Relaxed surfaces of LaThPd6S8 (Pm-3)

Miller indices refer to the conventional cell with roughly a = 6.7 Å. A slab's termination, or an adsorbate's site, needn't be the most stable one. Unless it was free, the lattice is the bulk crystal's, which may come from another functional.

A (211) slab with OH added as an adsorbate (HLa3OPd18S24Th3), relaxed in RPBE with the first 30 atoms held:
50
Lattice="9.6699 0 0 0 11.8431 0 0 0 24.0562" pbc="T T F"
S 2.442 5.051 6.721
S 7.324 10.917 6.71
Pd 8.618 0.843 7.61
Pd 1.112 6.808 7.641
S 9.619 8.872 7.867
S 0.088 2.93 7.96
S 4.906 3.072 7.962
S 4.789 8.831 7.953
Pd 7.244 8.912 8.019
La 5.075 0.022 8.083
Pd 2.468 3.056 8.065
Th 4.568 5.925 8.237
Pd 0.972 10.87 8.627
Pd 8.67 4.919 8.653
S 2.406 0.927 9.229
S 7.189 6.776 9.164
S 7.264 1.117 9.51
S 2.435 6.977 9.581
Pd 6.024 3.012 10.169
Pd 3.709 8.863 10.197
S 4.886 10.856 10.737
Pd 7.299 10.89 10.749
Th 0 1.974 10.778
Pd 2.37 4.9 10.808
S 4.784 4.935 10.819
S 9.645 4.893 10.786
La 0 7.895 10.778
S 0.025 10.898 10.77
Pd 3.646 0.936 11.387
Pd 5.961 6.928 11.359
S 2.414 2.84 12.041
S 7.2 8.842 12.016
S 7.286 3.043 12.312
S 2.459 8.969 12.319
Pd 8.71 4.926 12.926
Pd 1.039 10.864 12.877
Pd 7.282 0.912 13.441
S 4.836 0.954 13.534
La 4.611 3.937 13.481
Pd 2.431 6.841 13.494
S 9.643 1.019 13.589
S 4.882 6.901 13.551
Th 4.967 9.892 13.611
S 0.069 6.894 13.714
Pd 1.082 3.105 13.949
Pd 8.628 8.982 13.872
S 7.399 10.773 14.76
S 2.355 4.875 14.856
O 3.997 9.828 15.469
H 3.541 9.719 16.315

A (211) slab with H2O added as an adsorbate (H2La3OPd18S24Th3), relaxed in RPBE with the first 30 atoms held:
51
Lattice="9.6699 0 0 0 11.8431 0 0 0 24.0562" pbc="T T F"
S 2.442 5.051 6.721
S 7.324 10.917 6.71
Pd 8.618 0.843 7.61
Pd 1.112 6.808 7.641
S 9.619 8.872 7.867
S 0.088 2.93 7.96
S 4.906 3.072 7.962
S 4.789 8.831 7.953
Pd 7.244 8.912 8.019
La 5.075 0.022 8.083
Pd 2.468 3.056 8.065
Th 4.568 5.925 8.237
Pd 0.972 10.87 8.627
Pd 8.67 4.919 8.653
S 2.406 0.927 9.229
S 7.189 6.776 9.164
S 7.264 1.117 9.51
S 2.435 6.977 9.581
Pd 6.024 3.012 10.169
Pd 3.709 8.863 10.197
S 4.886 10.856 10.737
Pd 7.299 10.89 10.749
Th 0 1.974 10.778
Pd 2.37 4.9 10.808
S 4.784 4.935 10.819
S 9.645 4.893 10.786
La 0 7.895 10.778
S 0.025 10.898 10.77
Pd 3.646 0.936 11.387
Pd 5.961 6.928 11.359
S 2.405 2.831 12.045
S 7.231 8.816 11.99
S 7.274 3.025 12.327
S 2.479 9.002 12.378
Pd 8.708 4.923 12.933
Pd 1.012 10.877 12.896
Th 5.08 9.878 13.375
Pd 7.222 0.903 13.494
La 4.596 3.917 13.465
Pd 2.437 6.869 13.544
S 4.782 0.893 13.583
S 9.6 1.026 13.598
S 4.891 6.933 13.587
S 0.06 6.918 13.701
Pd 8.571 8.981 13.928
Pd 1.071 3.108 13.964
S 7.257 10.752 14.846
S 2.372 4.877 14.879
O 3.946 9.539 15.734
H 3.467 8.696 15.845
H 4.486 9.666 16.533
